Relaxed structures from a DFT study of interstitial H at the coincidence interface of Pnma NiSi(010) with Ta-terminated WC-type TaN(0001)

They can include metastable forms and reference structures, such as a clean host or a free molecule. Learned potentials proposed many of the starting structures, and made any amorphous part.

A periodic cell (HN57Ni72Si72Ta76), relaxed in r2SCAN with the first 58 atoms held:
278
Lattice="5.1101 5.5699 0 -15.3303 11.1397 0 -0.7997 1.3897 23.2833" pbc="T T T"
Ni -5.706 10.782 0.133
Si 3.203 4.311 0.188
Ni 1.537 6.147 0.25
Si -11.714 9.911 0.244
Ni -13.407 11.469 0.21
Si -9.02 13.521 0.212
Ni -1.057 0.913 0.331
Si 0.641 2.353 0.281
Si -1.726 4.547 0.31
Si -9.802 7.371 0.289
Si -7.123 8.72 0.261
Ni -8.191 11.133 0.304
Ni -10.764 12.067 0.304
Ni -5.947 6.6 0.428
Ni -0.877 6.773 0.406
Si -4.217 8.342 0.368
Si -1.801 9.191 0.352
Ni -3.2 11.145 0.428
Ni -3.438 6.082 0.469
Si 0.846 8.458 0.471
N -1.903 2.437 19.924
N 2.139 5.364 19.903
N 0.242 7.666 19.917
N -12.416 11.509 19.925
N -9.488 11.824 19.906
N -6.497 12.125 19.926
N -14.309 13.854 19.919
N -11.359 14.149 19.904
N -8.415 14.457 19.9
N -10.294 16.795 19.917
N -3.801 4.75 19.964
N -0.84 5.051 19.951
N -5.695 7.109 19.98
N -2.747 7.384 19.996
N -10.554 9.184 19.959
N -7.588 9.476 19.951
N -4.634 9.766 19.971
N -1.7 10.045 20.001
N -3.565 12.411 19.983
Ta 1.862 7.042 21.324
Ta -7.904 11.197 21.326
Ta -9.766 13.466 21.331
Ta -0.34 1.745 21.382
Ta 0.819 4.392 21.363
Ta -4.139 6.348 21.449
Ta -1.116 6.737 21.421
Ta -5.986 8.781 21.414
Ta -0.087 9.301 21.376
Ta -4.951 11.445 21.409
Ta -12.706 13.131 21.354
Ta -6.839 13.784 21.362
Ta -11.604 15.769 21.408
Ta -8.736 16.132 21.385
Ta -2.147 4.115 21.474
Ta -7.13 6.185 21.466
Ta -8.928 8.512 21.467
Ta -3.072 9.076 21.471
Ta -10.824 10.837 21.452
Ni -10.8 14.223 1.746
Si -7.133 12.46 1.814
Si -12.504 12.713 1.827
Si -9.954 16.375 1.753
Ni -0.777 3.148 1.947
Ni 1.778 3.718 1.894
Si 0.142 5.344 1.933
Si -9.842 10.753 1.921
Ni -8.216 14.826 1.861
Si 2.619 7.218 1.951
Ni -10.764 8.621 1.972
Ni -3.251 3.899 2.144
Si -4.979 5.386 2.106
Si -7.451 6.957 2.129
Ni -5.75 8.604 2.13
Si -2.356 7.155 2.159
Ni -0.655 8.702 2.224
Ni -8.22 9.204 2.201
Si -4.843 10.79 2.187
Ni -3.187 9.303 2.26
Ni -0.759 0.944 3.455
Si 0.931 2.444 3.548
Si 3.487 4.319 3.45
Ni -13.49 11.402 3.507
Ni -10.901 12.101 3.492
Si -9.213 13.601 3.501
Ni 1.796 5.87 3.617
Si -11.783 9.904 3.571
Ni -8.343 11.413 3.634
Si -1.596 4.414 3.703
Si -9.285 7.983 3.735
Ni -3.314 5.885 3.812
Ni -0.734 6.573 3.755
Si 0.954 8.085 3.782
Si -6.686 9.852 3.809
Ni -5.843 12.062 3.768
Ni -5.866 6.537 3.888
Si -4.207 8.06 3.865
Si -1.594 9.932 3.875
Ni -3.306 11.387 3.869
Ni -10.858 14.212 5.148
Si -10.001 16.394 5.136
Ni -0.61 3.083 5.245
Ni 1.937 3.735 5.215
Si 2.824 7.142 5.237
Si -10.011 10.831 5.228
Si -12.528 12.689 5.157
Ni -8.313 14.883 5.213
Si 0.275 5.27 5.337
Ni -10.893 8.636 5.33
Si -7.471 12.702 5.312
Ni -3.166 3.768 5.418
Ni -8.345 9.291 5.377
Si -4.881 5.258 5.513
Si -7.471 7.113 5.523
Si -2.316 7.144 5.46
Ni -0.625 8.652 5.495
Ni -3.218 9.298 5.535
Si -4.931 10.795 5.489
Ni -5.783 8.624 5.568
Ni -0.689 0.971 6.817
Ni -13.5 11.439 6.827
Si 0.957 2.512 6.927
Ni 1.924 5.865 6.929
Ni -8.485 11.433 6.942
Ni -10.981 12.114 6.884
Si -9.314 13.653 6.88
Si -11.788 15.431 6.878
Si -1.477 4.375 6.983
Ni -0.628 6.549 7.045
Si -9.378 8.011 7.045
Si -11.82 9.912 6.959
Ni -3.23 5.828 7.108
Si 1.059 8.054 7.107
Ni -5.947 12.098 7.092
Ni -5.853 6.505 7.202
Si -4.158 8.021 7.231
Si -6.843 9.897 7.162
Si -1.606 9.869 7.224
Ni -3.327 11.369 7.151
Si -10.016 16.448 8.443
Ni -8.332 14.948 8.53
Ni 1.997 3.712 8.567
Si 3.005 7.074 8.598
Si -10.046 10.906 8.608
Si -12.547 12.649 8.553
Si -7.656 12.741 8.624
Ni -10.84 14.211 8.594
Ni -0.49 3.25 8.656
Ni -3.01 3.751 8.694
Si 0.5 5.402 8.735
Si -2.202 7.029 8.726
Ni -8.472 9.211 8.683
Si -4.813 5.214 8.821
Si -7.543 7.117 8.815
Ni -11.029 8.649 8.777
Ni -5.848 8.637 8.802
Ni -0.501 8.578 8.799
Si -4.966 10.883 8.755
Ni -3.226 9.28 8.892
Ni -13.654 11.485 10.17
Ni 2.279 5.613 10.412
Ni -3.192 5.652 10.414
Ni -5.893 6.549 10.396
Ni -11.11 12.151 10.358
Si 0.856 2.587 10.47
Si -1.119 4.711 10.519
Si -9.774 7.677 10.497
Si -12.057 9.945 10.515
Ni -3.229 11.504 10.545
Ni -6.494 11.972 10.511
Si -12.076 14.568 10.497
Si -9.484 14.732 10.487
Ni -1.743 2.469 10.644
Si 4.496 6.005 10.589
Ni 0.11 6.687 10.584
Si -4.248 7.955 10.577
Si -7.327 9.704 10.613
Si -1.525 9.975 10.552
Si -8.818 12.182 10.642
Si 1.162 8.764 10.657
Ni -9.723 9.951 10.696
Ni -2.048 7.841 10.789
Ni -5.066 9.976 10.762
H -5.456 5.452 12.029
Ta 0.724 4.394 12.649
Ta -12.731 13.174 12.632
Ta 1.797 6.983 12.698
Ta -13.792 10.525 12.69
Ta -9.75 13.481 12.726
Ta -6.713 13.806 12.661
Ta -11.648 15.83 12.732
Ta -0.35 1.759 12.788
Ta -2.306 4.075 12.761
Ta -7.073 6.132 12.796
Ta -4.059 6.467 12.786
Ta -1.191 6.617 12.779
Ta -8.828 8.52 12.774
Ta -5.97 8.755 12.77
Ta -3.073 9.169 12.752
Ta -0.122 9.283 12.778
Ta -10.805 10.91 12.767
Ta -7.835 11.167 12.782
Ta -4.909 11.489 12.767
N -1.946 2.407 14.192
N 1.022 2.727 14.172
N -3.857 4.76 14.23
N -0.88 5.026 14.207
N 2.09 5.351 14.16
N -8.634 6.834 14.234
N -5.689 7.11 14.245
N -2.76 7.419 14.224
N 0.19 7.659 14.196
N -10.509 9.189 14.18
N -7.538 9.477 14.236
N -4.645 9.777 14.22
N -1.696 10.054 14.243
N -12.425 11.51 14.163
N -9.438 11.82 14.212
N -6.479 12.131 14.206
N -11.365 14.15 14.157
N -8.36 14.457 14.161
N -10.271 16.789 14.187
Ta -0.329 1.737 15.618
Ta -2.223 4.071 15.635
Ta 0.744 4.371 15.593
Ta -1.148 6.71 15.642
Ta 1.816 7.007 15.607
Ta -8.922 8.498 15.645
Ta -0.071 9.349 15.649
Ta -10.81 10.84 15.62
Ta -7.844 11.141 15.636
Ta -4.892 11.43 15.649
Ta -12.701 13.175 15.586
Ta -9.734 13.479 15.604
Ta -6.768 13.78 15.602
Ta -11.626 15.809 15.602
Ta -8.662 16.111 15.598
Ta -7.052 6.143 15.672
Ta -4.101 6.425 15.662
Ta -5.971 8.785 15.658
Ta -3.026 9.07 15.658
N 2.095 5.349 17.042
N -12.425 11.517 17.045
N -14.306 13.861 17.044
N -11.352 14.153 17.037
N -8.387 14.456 17.042
N -10.273 16.787 17.048
N -1.939 2.423 17.06
N -3.827 4.761 17.092
N -0.865 5.053 17.072
N -5.702 7.114 17.109
N -2.752 7.405 17.102
N 0.207 7.694 17.074
N -10.54 9.181 17.066
N -7.58 9.47 17.087
N -4.623 9.76 17.099
N -1.674 10.044 17.108
N -9.466 11.815 17.057
N -6.501 12.118 17.069
N -3.546 12.405 17.101
Ta -0.326 1.744 18.495
Ta -2.207 4.082 18.532
Ta 0.754 4.377 18.496
Ta -1.136 6.715 18.53
Ta 1.831 7.015 18.488
Ta -8.933 8.497 18.541
Ta -5.976 8.779 18.544
Ta -0.06 9.352 18.531
Ta -10.821 10.835 18.515
Ta -7.859 11.133 18.502
Ta -4.899 11.426 18.535
Ta -12.702 13.176 18.483
Ta -9.747 13.476 18.478
Ta -6.783 13.777 18.503
Ta -11.625 15.814 18.491
Ta -8.666 16.111 18.493
Ta -7.054 6.139 18.562
Ta -4.094 6.423 18.555
Ta -3.019 9.065 18.561

A periodic cell (HN57Ni72Si72Ta76), relaxed in r2SCAN with the first 58 atoms held:
278
Lattice="5.1101 5.5699 0 -15.3303 11.1397 0 -0.7997 1.3897 23.2833" pbc="T T T"
Ni -5.706 10.782 0.133
Si 3.203 4.311 0.188
Ni 1.537 6.147 0.25
Si -11.714 9.911 0.244
Ni -13.407 11.469 0.21
Si -9.02 13.521 0.212
Ni -1.057 0.913 0.331
Si 0.641 2.353 0.281
Si -1.726 4.547 0.31
Si -9.802 7.371 0.289
Si -7.123 8.72 0.261
Ni -8.191 11.133 0.304
Ni -10.764 12.067 0.304
Ni -5.947 6.6 0.428
Ni -0.877 6.773 0.406
Si -4.217 8.342 0.368
Si -1.801 9.191 0.352
Ni -3.2 11.145 0.428
Ni -3.438 6.082 0.469
Si 0.846 8.458 0.471
N -1.903 2.437 19.924
N 2.139 5.364 19.903
N 0.242 7.666 19.917
N -12.416 11.509 19.925
N -9.488 11.824 19.906
N -6.497 12.125 19.926
N -14.309 13.854 19.919
N -11.359 14.149 19.904
N -8.415 14.457 19.9
N -10.294 16.795 19.917
N -3.801 4.75 19.964
N -0.84 5.051 19.951
N -5.695 7.109 19.98
N -2.747 7.384 19.996
N -10.554 9.184 19.959
N -7.588 9.476 19.951
N -4.634 9.766 19.971
N -1.7 10.045 20.001
N -3.565 12.411 19.983
Ta 1.862 7.042 21.324
Ta -7.904 11.197 21.326
Ta -9.766 13.466 21.331
Ta -0.34 1.745 21.382
Ta 0.819 4.392 21.363
Ta -4.139 6.348 21.449
Ta -1.116 6.737 21.421
Ta -5.986 8.781 21.414
Ta -0.087 9.301 21.376
Ta -4.951 11.445 21.409
Ta -12.706 13.131 21.354
Ta -6.839 13.784 21.362
Ta -11.604 15.769 21.408
Ta -8.736 16.132 21.385
Ta -2.147 4.115 21.474
Ta -7.13 6.185 21.466
Ta -8.928 8.512 21.467
Ta -3.072 9.076 21.471
Ta -10.824 10.837 21.452
Ni -10.802 14.223 1.747
Si -7.143 12.465 1.819
Si -12.506 12.713 1.828
Si -9.955 16.374 1.753
Ni -0.779 3.149 1.947
Ni 1.776 3.717 1.895
Si 0.139 5.344 1.932
Si -9.845 10.754 1.922
Ni -8.218 14.825 1.863
Si 2.617 7.219 1.95
Ni -10.767 8.621 1.973
Ni -3.254 3.901 2.143
Si -4.982 5.387 2.105
Si -7.456 6.961 2.126
Ni -5.753 8.609 2.128
Si -2.36 7.161 2.156
Ni -0.658 8.705 2.224
Ni -8.223 9.207 2.199
Si -4.847 10.795 2.188
Ni -3.191 9.308 2.258
Si 3.483 4.319 3.45
Ni -0.763 0.944 3.454
Si 0.925 2.443 3.547
Ni -13.494 11.401 3.509
Ni -10.906 12.101 3.494
Si -9.217 13.601 3.503
Ni 1.791 5.872 3.614
Si -11.787 9.903 3.574
Ni -8.349 11.414 3.638
Si -1.601 4.418 3.7
Si -9.289 7.988 3.737
Ni -3.32 5.891 3.806
Ni -0.741 6.577 3.753
Si 0.947 8.087 3.779
Si -6.692 9.855 3.809
Ni -5.847 12.067 3.768
Ni -5.872 6.545 3.883
Si -4.213 8.066 3.863
Si -1.6 9.94 3.871
Ni -3.311 11.393 3.866
Ni -10.865 14.212 5.149
Si -10.008 16.394 5.135
Ni -0.618 3.087 5.244
Ni 1.929 3.736 5.211
Si 2.815 7.147 5.232
Si -10.018 10.83 5.231
Si -12.534 12.689 5.158
Ni -8.319 14.882 5.217
Si 0.267 5.273 5.332
Ni -10.9 8.638 5.333
Si -7.475 12.703 5.315
Ni -3.178 3.775 5.41
Ni -8.351 9.293 5.382
Si -4.889 5.27 5.509
Si -7.475 7.117 5.522
Si -2.327 7.155 5.453
Ni -0.635 8.661 5.49
Ni -3.224 9.307 5.531
Si -4.937 10.802 5.49
Ni -5.788 8.631 5.567
Ni -0.7 0.974 6.812
Ni -13.509 11.438 6.827
Si 0.951 2.508 6.92
Ni 1.911 5.869 6.922
Ni -8.489 11.431 6.942
Ni -10.988 12.112 6.889
Si -9.324 13.652 6.882
Si -11.8 15.433 6.874
Si -1.499 4.39 6.969
Ni -0.641 6.56 7.034
Si -11.828 9.909 6.969
Ni -3.24 5.844 7.104
Si -9.384 8.012 7.05
Si 1.042 8.064 7.1
Ni -5.954 12.1 7.096
Ni -5.857 6.52 7.2
Si -4.161 8.04 7.237
Si -6.847 9.896 7.168
Si -1.613 9.884 7.219
Ni -3.333 11.376 7.154
Si -10.029 16.443 8.435
Ni -8.347 14.943 8.533
Ni -0.523 3.247 8.623
Ni 1.978 3.716 8.559
Si 2.98 7.077 8.588
Si -10.046 10.906 8.611
Si -12.554 12.654 8.552
Si -7.666 12.74 8.626
Ni -10.851 14.213 8.594
Ni -3.034 3.761 8.684
Si 0.474 5.404 8.718
Si -2.206 7.04 8.726
Ni -8.476 9.204 8.69
Si -4.819 5.238 8.814
Si -7.537 7.106 8.832
Ni -11.039 8.648 8.79
Ni -5.851 8.636 8.808
Ni -0.515 8.605 8.797
Si -4.967 10.885 8.756
Ni -3.22 9.297 8.899
Ni -13.669 11.477 10.139
Si 0.801 2.671 10.443
Ni 2.241 5.603 10.404
Ni -3.206 5.663 10.414
Ni -5.878 6.551 10.432
Ni -11.116 12.162 10.367
Si -1.121 4.721 10.518
Si 4.436 6.054 10.542
Si -9.774 7.672 10.505
Si -12.065 9.954 10.509
Ni -6.498 11.976 10.509
Si -12.093 14.576 10.491
Si -9.524 14.754 10.499
Ni -1.802 2.495 10.621
Ni 0.101 6.698 10.567
Si -4.24 7.963 10.591
Si -7.323 9.704 10.61
Si -1.462 10.005 10.622
Ni -3.216 11.512 10.578
Si -8.823 12.175 10.642
Si 1.116 8.802 10.658
Ni -9.731 9.948 10.697
Ni -2.039 7.864 10.776
Ni -5.061 9.983 10.761
H -14.097 12.157 12.118
Ta 0.72 4.397 12.637
Ta 1.784 6.992 12.69
Ta -13.741 10.448 12.719
Ta -12.665 13.198 12.655
Ta -9.731 13.464 12.735
Ta -6.692 13.789 12.664
Ta -11.634 15.844 12.714
Ta -0.395 1.779 12.784
Ta -2.316 4.088 12.756
Ta -7.025 6.114 12.789
Ta -4.102 6.425 12.772
Ta -1.193 6.634 12.774
Ta -8.812 8.506 12.773
Ta -5.96 8.749 12.772
Ta -3.07 9.157 12.755
Ta -0.132 9.328 12.783
Ta -10.789 10.902 12.77
Ta -7.825 11.156 12.78
Ta -4.897 11.48 12.773
N -1.949 2.41 14.184
N 1.02 2.731 14.169
N -3.859 4.762 14.235
N -0.883 5.032 14.199
N 2.094 5.354 14.15
N -8.632 6.829 14.238
N -5.686 7.106 14.246
N -2.768 7.414 14.214
N 0.186 7.665 14.197
N -10.499 9.181 14.183
N -7.531 9.472 14.239
N -4.639 9.773 14.223
N -1.695 10.05 14.248
N -12.403 11.503 14.177
N -9.431 11.81 14.22
N -6.47 12.124 14.207
N -11.357 14.15 14.155
N -8.345 14.442 14.18
N -10.269 16.79 14.185
Ta -0.328 1.739 15.615
Ta -2.223 4.074 15.632
Ta 0.746 4.373 15.587
Ta -1.149 6.71 15.639
Ta 1.814 7.008 15.603
Ta -8.916 8.493 15.646
Ta -10.804 10.834 15.625
Ta -7.838 11.136 15.638
Ta -12.698 13.176 15.589
Ta -9.729 13.473 15.61
Ta -6.761 13.774 15.607
Ta -11.624 15.811 15.597
Ta -8.657 16.109 15.604
Ta -7.05 6.14 15.672
Ta -4.099 6.425 15.659
Ta -5.967 8.781 15.66
Ta -3.024 9.067 15.658
Ta -0.071 9.349 15.651
Ta -4.886 11.426 15.651
N 2.096 5.35 17.037
N -12.423 11.517 17.047
N -14.304 13.861 17.04
N -11.35 14.154 17.035
N -8.384 14.454 17.045
N -10.271 16.788 17.044
N -1.937 2.423 17.057
N -3.825 4.76 17.094
N -0.864 5.053 17.07
N -5.7 7.112 17.111
N -2.751 7.403 17.103
N 0.208 7.693 17.074
N -10.537 9.178 17.07
N -7.577 9.468 17.089
N -4.621 9.757 17.102
N -1.673 10.042 17.11
N -9.462 11.813 17.06
N -6.498 12.115 17.072
N -3.543 12.403 17.103
Ta -0.325 1.744 18.493
Ta -2.205 4.082 18.53
Ta 0.755 4.377 18.493
Ta -1.135 6.714 18.529
Ta 1.832 7.014 18.486
Ta -8.932 8.496 18.541
Ta -5.975 8.778 18.544
Ta -0.059 9.352 18.532
Ta -10.82 10.834 18.517
Ta -7.857 11.132 18.503
Ta -4.898 11.424 18.536
Ta -12.701 13.177 18.483
Ta -9.746 13.476 18.48
Ta -6.781 13.776 18.505
Ta -11.624 15.815 18.489
Ta -8.665 16.111 18.494
Ta -7.053 6.138 18.562
Ta -4.093 6.422 18.555
Ta -3.018 9.063 18.561

A periodic cell (HN57Ni72Si72Ta76), relaxed in r2SCAN with the first 58 atoms held:
278
Lattice="5.1101 5.5699 0 -15.3303 11.1397 0 -0.7997 1.3897 23.2833" pbc="T T T"
Ni -5.706 10.782 0.133
Si 3.203 4.311 0.188
Ni 1.537 6.147 0.25
Si -11.714 9.911 0.244
Ni -13.407 11.469 0.21
Si -9.02 13.521 0.212
Ni -1.057 0.913 0.331
Si 0.641 2.353 0.281
Si -1.726 4.547 0.31
Si -9.802 7.371 0.289
Si -7.123 8.72 0.261
Ni -8.191 11.133 0.304
Ni -10.764 12.067 0.304
Ni -5.947 6.6 0.428
Ni -0.877 6.773 0.406
Si -4.217 8.342 0.368
Si -1.801 9.191 0.352
Ni -3.2 11.145 0.428
Ni -3.438 6.082 0.469
Si 0.846 8.458 0.471
N -1.903 2.437 19.924
N 2.139 5.364 19.903
N 0.242 7.666 19.917
N -12.416 11.509 19.925
N -9.488 11.824 19.906
N -6.497 12.125 19.926
N -14.309 13.854 19.919
N -11.359 14.149 19.904
N -8.415 14.457 19.9
N -10.294 16.795 19.917
N -3.801 4.75 19.964
N -0.84 5.051 19.951
N -5.695 7.109 19.98
N -2.747 7.384 19.996
N -10.554 9.184 19.959
N -7.588 9.476 19.951
N -4.634 9.766 19.971
N -1.7 10.045 20.001
N -3.565 12.411 19.983
Ta 1.862 7.042 21.324
Ta -7.904 11.197 21.326
Ta -9.766 13.466 21.331
Ta -0.34 1.745 21.382
Ta 0.819 4.392 21.363
Ta -4.139 6.348 21.449
Ta -1.116 6.737 21.421
Ta -5.986 8.781 21.414
Ta -0.087 9.301 21.376
Ta -4.951 11.445 21.409
Ta -12.706 13.131 21.354
Ta -6.839 13.784 21.362
Ta -11.604 15.769 21.408
Ta -8.736 16.132 21.385
Ta -2.147 4.115 21.474
Ta -7.13 6.185 21.466
Ta -8.928 8.512 21.467
Ta -3.072 9.076 21.471
Ta -10.824 10.837 21.452
Ni -10.799 14.223 1.746
Si -7.124 12.46 1.811
Si -12.503 12.714 1.826
Si -9.953 16.375 1.753
Ni -0.775 3.147 1.947
Ni 1.78 3.718 1.894
Si 0.144 5.343 1.933
Si -9.839 10.755 1.921
Ni -8.214 14.828 1.86
Si 2.621 7.216 1.952
Ni -10.758 8.623 1.973
Ni -3.247 3.897 2.144
Si -4.974 5.382 2.102
Si -7.445 6.96 2.128
Ni -5.743 8.605 2.128
Si -2.351 7.153 2.16
Ni -0.65 8.699 2.223
Ni -8.213 9.209 2.201
Si -4.835 10.79 2.185
Ni -3.18 9.302 2.259
Ni -0.756 0.944 3.454
Si 0.933 2.445 3.549
Si 3.49 4.317 3.452
Ni -13.487 11.404 3.506
Ni -10.896 12.104 3.491
Si -9.209 13.602 3.498
Ni 1.8 5.868 3.619
Si -11.776 9.909 3.568
Ni -8.333 11.417 3.629
Si -1.59 4.41 3.704
Si -9.273 7.983 3.732
Ni -3.307 5.882 3.813
Ni -0.728 6.57 3.756
Si 0.959 8.083 3.784
Si -6.673 9.855 3.806
Ni -5.831 12.064 3.769
Ni -5.854 6.534 3.883
Si -4.197 8.057 3.863
Si -1.584 9.928 3.874
Ni -3.293 11.386 3.862
Si -9.999 16.394 5.134
Ni -0.606 3.08 5.248
Ni 1.94 3.733 5.22
Si 2.83 7.136 5.242
Si -9.998 10.837 5.226
Si -12.523 12.69 5.156
Ni -10.852 14.213 5.15
Ni -8.307 14.889 5.204
Si 0.28 5.269 5.341
Ni -10.881 8.64 5.324
Si -7.463 12.713 5.302
Ni -3.159 3.764 5.422
Ni -8.329 9.296 5.369
Si -4.872 5.255 5.511
Si -7.452 7.111 5.515
Si -2.306 7.14 5.461
Ni -0.616 8.648 5.498
Ni -3.202 9.294 5.534
Si -4.911 10.788 5.479
Ni -5.765 8.621 5.564
Ni -0.683 0.963 6.823
Ni -13.498 11.438 6.827
Si 0.957 2.511 6.932
Ni 1.928 5.862 6.936
Si -11.815 9.934 6.933
Ni -8.46 11.439 6.932
Ni -10.969 12.128 6.882
Si -9.296 13.664 6.885
Si -11.784 15.428 6.882
Si -1.468 4.37 6.99
Si -9.338 8.004 7.022
Ni -3.219 5.827 7.106
Ni -0.619 6.546 7.052
Si 1.065 8.054 7.114
Ni -3.31 11.368 7.149
Ni -5.919 12.095 7.067
Ni -5.839 6.504 7.197
Si -4.143 8.023 7.236
Si -6.818 9.902 7.154
Si -1.594 9.866 7.227
Si -10.004 16.435 8.446
Ni -8.3 14.951 8.548
Ni 2.003 3.709 8.573
Si 3.013 7.07 8.604
Si -10.019 10.91 8.583
Si -12.55 12.644 8.554
Si -7.618 12.748 8.601
Ni -10.837 14.203 8.592
Ni -0.48 3.248 8.667
Ni -3.001 3.75 8.702
Si 0.505 5.395 8.746
Si -2.198 7.024 8.732
Ni -10.961 8.665 8.671
Ni -8.439 9.206 8.671
Si -4.95 10.879 8.747
Si -4.804 5.215 8.81
Si -7.51 7.096 8.828
Ni -5.834 8.632 8.8
Ni -0.494 8.582 8.809
Ni -3.21 9.282 8.898
Ni -13.629 11.449 10.177
Ni -11.105 12.16 10.345
Ni -3.223 5.65 10.426
Ni 2.292 5.613 10.417
Ni -5.861 6.529 10.43
Si -9.67 7.679 10.409
Si 0.866 2.554 10.472
Si -1.143 4.722 10.514
Si -12.024 9.907 10.537
Ni -6.463 11.995 10.523
Si -12.074 14.566 10.5
Si -9.499 14.725 10.486
Ni -1.735 2.464 10.648
Si 4.514 5.994 10.597
Ni 0.119 6.677 10.588
Si -4.239 7.96 10.591
Si -7.315 9.704 10.614
Si -1.45 9.984 10.616
Ni -3.197 11.477 10.56
Si -8.825 12.154 10.618
Si 1.158 8.76 10.665
Ni -9.708 9.952 10.665
Ni -2.036 7.847 10.78
Ni -5.061 9.985 10.757
H -6.962 13.766 10.865
Ta -12.738 13.172 12.63
Ta 0.715 4.402 12.651
Ta 1.788 6.991 12.702
Ta -13.824 10.535 12.704
Ta -9.753 13.477 12.722
Ta -6.747 13.802 12.685
Ta -11.664 15.831 12.737
Ta -0.362 1.767 12.795
Ta -2.312 4.083 12.762
Ta -7.034 6.116 12.783
Ta -4.106 6.428 12.775
Ta -1.197 6.635 12.781
Ta -8.836 8.508 12.758
Ta -5.972 8.751 12.768
Ta -3.075 9.161 12.75
Ta -0.126 9.329 12.778
Ta -10.811 10.903 12.763
Ta -7.85 11.159 12.782
Ta -4.912 11.485 12.767
N -1.955 2.411 14.195
N 1.013 2.729 14.172
N -3.861 4.763 14.235
N -0.886 5.034 14.205
N 2.08 5.356 14.162
N -8.645 6.833 14.231
N -5.694 7.108 14.242
N -2.772 7.417 14.214
N 0.182 7.668 14.198
N -10.526 9.189 14.184
N -7.548 9.471 14.228
N -4.648 9.777 14.218
N -1.699 10.052 14.242
N -12.434 11.51 14.16
N -9.447 11.816 14.211
N -6.487 12.13 14.214
N -11.374 14.15 14.155
N -8.374 14.456 14.171
N -10.28 16.791 14.191
Ta -0.335 1.739 15.621
Ta -2.228 4.075 15.636
Ta 0.738 4.374 15.593
Ta -1.154 6.713 15.642
Ta 1.808 7.01 15.61
Ta -8.929 8.496 15.641
Ta -0.077 9.352 15.649
Ta -10.817 10.838 15.62
Ta -7.85 11.138 15.636
Ta -4.896 11.429 15.648
Ta -12.707 13.176 15.586
Ta -9.741 13.477 15.606
Ta -6.774 13.777 15.618
Ta -11.633 15.81 15.604
Ta -8.668 16.112 15.602
Ta -7.058 6.143 15.667
Ta -4.105 6.427 15.659
Ta -5.976 8.784 15.656
Ta -3.031 9.07 15.655
N 2.09 5.351 17.043
N -12.43 11.518 17.046
N -14.31 13.863 17.044
N -11.358 14.153 17.037
N -8.393 14.456 17.045
N -1.943 2.425 17.062
N -3.83 4.763 17.094
N -0.869 5.055 17.073
N -5.706 7.115 17.108
N -2.756 7.406 17.102
N 0.203 7.696 17.076
N -10.543 9.181 17.069
N -7.584 9.469 17.086
N -4.627 9.759 17.099
N -1.679 10.044 17.108
N -9.47 11.814 17.058
N -6.505 12.115 17.073
N -3.55 12.404 17.1
N -10.278 16.788 17.05
Ta -0.328 1.745 18.496
Ta -2.209 4.083 18.532
Ta 0.751 4.378 18.496
Ta -1.139 6.716 18.53
Ta 1.829 7.016 18.489
Ta -8.935 8.496 18.54
Ta -5.978 8.779 18.543
Ta -0.062 9.354 18.532
Ta -10.823 10.835 18.515
Ta -7.861 11.132 18.502
Ta -4.901 11.425 18.535
Ta -12.705 13.177 18.483
Ta -9.749 13.476 18.479
Ta -6.785 13.777 18.505
Ta -11.627 15.815 18.491
Ta -8.669 16.111 18.494
Ta -7.056 6.139 18.561
Ta -4.097 6.424 18.555
Ta -3.021 9.065 18.56
